Relaxed crystal structures

Cu4Au3 (Immm), relaxed in r2SCAN:
{"group": "Immm", "cell": {"a": 2.785, "b": 3.594, "c": 19.749}, "sites": [["Cu", "4i", 0, 0, 0.281], ["Cu", "4i", 0, 0, 0.4267], ["Au", "2a", 0, 0, 0], ["Au", "4i", 0, 0, 0.1468]]}

Li2Cu (P6/mmm), relaxed in r2SCAN:
{"group": "P6/mmm", "cell": {"a": 4.346, "c": 2.499}, "sites": [["Cu", "1a", 0, 0, 0], ["Li", "2d", "1/3", "2/3", 0.5]]}

Li4Cu3 (P6/mmm), relaxed in r2SCAN:
{"group": "P6/mmm", "cell": {"a": 4.863, "c": 4.843}, "sites": [["Cu", "3f", 0.5, 0, 0], ["Li", "2e", 0, 0, 0.2386], ["Li", "2d", "1/3", "2/3", 0.5]]}

CsCu2Au3 (P6/mmm), relaxed in r2SCAN:
{"group": "P6/mmm", "cell": {"a": 6.21, "c": 3.779}, "sites": [["Cs", "1a", 0, 0, 0], ["Cu", "2c", "1/3", "2/3", 0], ["Au", "3g", 0.5, 0, 0.5]]}

Li3Cu3Ag (P-6m2), relaxed in r2SCAN:
{"group": "P-6m2", "cell": {"a": 4.83, "c": 4.78}, "sites": [["Cu", "3j", 0.5001, 0.4999, 0], ["Li", "2g", 0, 0, 0.247], ["Li", "1d", "1/3", "2/3", 0.5], ["Ag", "1f", "2/3", "1/3", 0.5]]}

LiCu (P-6m2), relaxed in r2SCAN:
{"group": "P-6m2", "cell": {"a": 2.575, "c": 4.325}, "sites": [["Cu", "1a", 0, 0, 0], ["Li", "1d", "1/3", "2/3", 0.5]]}

LiCu (R-3m), relaxed in r2SCAN:
{"group": "R-3m", "cell": {"a": 4.843, "c": 12.336}, "sites": [["Li", "3a", 0, 0, 0], ["Li", "6c", 0, 0, 0.3819], ["Cu", "9d", 0.5, 0, 0.5]]}

Li2Cu (Fmmm), relaxed in r2SCAN:
{"group": "Fmmm", "cell": {"a": 4.885, "b": 8.572, "c": 13.555}, "sites": [["Li", "8i", 0, 0, 0.402], ["Li", "16m", 0, 0.1592, 0.1644], ["Cu", "4a", 0, 0, 0], ["Cu", "8e", 0.25, 0.25, 0]]}

LiCu (P6/mmm), relaxed in r2SCAN:
{"group": "P6/mmm", "cell": {"a": 4.936, "c": 4.443}, "sites": [["Cu", "3f", 0.5, 0, 0], ["Li", "1a", 0, 0, 0], ["Li", "2d", "1/3", "2/3", 0.5]]}

Li2Cu3Ag (R-3m), relaxed in r2SCAN:
{"group": "R-3m", "cell": {"a": 4.85, "c": 12.973}, "sites": [["Ag", "3a", 0, 0, 0], ["Li", "6c", 0, 0, 0.3796], ["Cu", "9d", 0.5, 0, 0.5]]}
